Relaxed surfaces of AsSSc2 (P63/mmc)

Miller indices refer to the conventional cell with roughly a = 3.8 Å, c = 12.7 Å. A slab's termination, or an adsorbate's site, needn't be the most stable one. Unless it was free, the lattice is the bulk crystal's, which may come from another functional.

A (10-10) slab with H added as an adsorbate (As12HS12Sc24), relaxed in r2SCAN with the first 32 atoms held:
49
Lattice="7.5174 0 0 0 12.6889 0 0 0 25.7504" pbc="T T F"
S 1.879 9.517 6.472
S 5.638 9.517 6.472
Sc 0 7.968 7.485
Sc 3.759 7.968 7.485
Sc 0 11.066 7.485
Sc 3.759 11.066 7.485
As 1.879 0.089 8.208
As 5.638 0.089 8.208
As 1.879 6.255 8.208
As 5.638 6.255 8.208
Sc 0 1.433 9.514
Sc 3.759 1.433 9.514
Sc 0 4.912 9.514
Sc 3.759 4.912 9.514
S 0 9.517 9.569
S 3.759 9.517 9.569
S 1.879 3.172 10.45
S 5.638 3.172 10.45
Sc 1.879 7.872 10.577
Sc 5.638 7.872 10.577
Sc 1.879 11.162 10.577
Sc 5.638 11.162 10.577
As 0 0 11.625
As 3.759 0 11.625
As 0 6.344 11.625
As 3.759 6.344 11.625
Sc 1.879 1.527 12.674
Sc 5.638 1.527 12.674
Sc 1.879 4.817 12.674
Sc 5.638 4.817 12.674
S 1.879 9.517 12.801
S 5.638 9.517 12.801
S 0 3.172 13.689
S 3.759 3.172 13.682
Sc 3.759 7.774 13.738
Sc 3.759 11.259 13.738
Sc 0 7.887 13.867
Sc 0 11.146 13.867
As 1.887 6.417 15.039
As 5.63 6.417 15.039
H 0 9.517 14.991
As 1.887 12.616 15.039
As 5.63 12.616 15.039
Sc 0 1.624 15.776
Sc 3.759 1.628 15.772
Sc 0 4.721 15.776
Sc 3.759 4.717 15.772
S 1.878 3.172 16.785
S 5.64 3.172 16.785

A (10-10) slab with NH2 added as an adsorbate (As12H2NS12Sc24), relaxed in r2SCAN with the first 32 atoms held:
51
Lattice="7.5174 0 0 0 12.6889 0 0 0 25.7504" pbc="T T F"
S 1.879 9.517 6.472
S 5.638 9.517 6.472
Sc 0 7.968 7.485
Sc 3.759 7.968 7.485
Sc 0 11.066 7.485
Sc 3.759 11.066 7.485
As 1.879 0.089 8.208
As 5.638 0.089 8.208
As 1.879 6.255 8.208
As 5.638 6.255 8.208
Sc 0 1.433 9.514
Sc 3.759 1.433 9.514
Sc 0 4.912 9.514
Sc 3.759 4.912 9.514
S 0 9.517 9.569
S 3.759 9.517 9.569
S 1.879 3.172 10.45
S 5.638 3.172 10.45
Sc 1.879 7.872 10.577
Sc 5.638 7.872 10.577
Sc 1.879 11.162 10.577
Sc 5.638 11.162 10.577
As 0 0 11.625
As 3.759 0 11.625
As 0 6.344 11.625
As 3.759 6.344 11.625
Sc 1.879 1.527 12.674
Sc 5.638 1.527 12.674
Sc 1.879 4.817 12.674
Sc 5.638 4.817 12.674
S 1.879 9.517 12.801
S 5.638 9.517 12.801
S 0 3.172 13.689
S 3.759 3.172 13.684
Sc 3.759 7.774 13.728
Sc 3.759 11.26 13.728
Sc 0 7.872 13.914
Sc 0 11.161 13.915
As 1.898 6.401 15.041
As 5.619 6.401 15.041
As 1.898 12.633 15.04
As 5.619 12.633 15.041
N 0.001 9.517 15.348
Sc 0 1.632 15.774
Sc 3.759 1.638 15.778
Sc 0 4.713 15.774
Sc 3.759 4.707 15.778
H 0.812 9.516 15.958
H 6.713 9.516 15.964
S 1.876 3.173 16.797
S 5.642 3.173 16.797
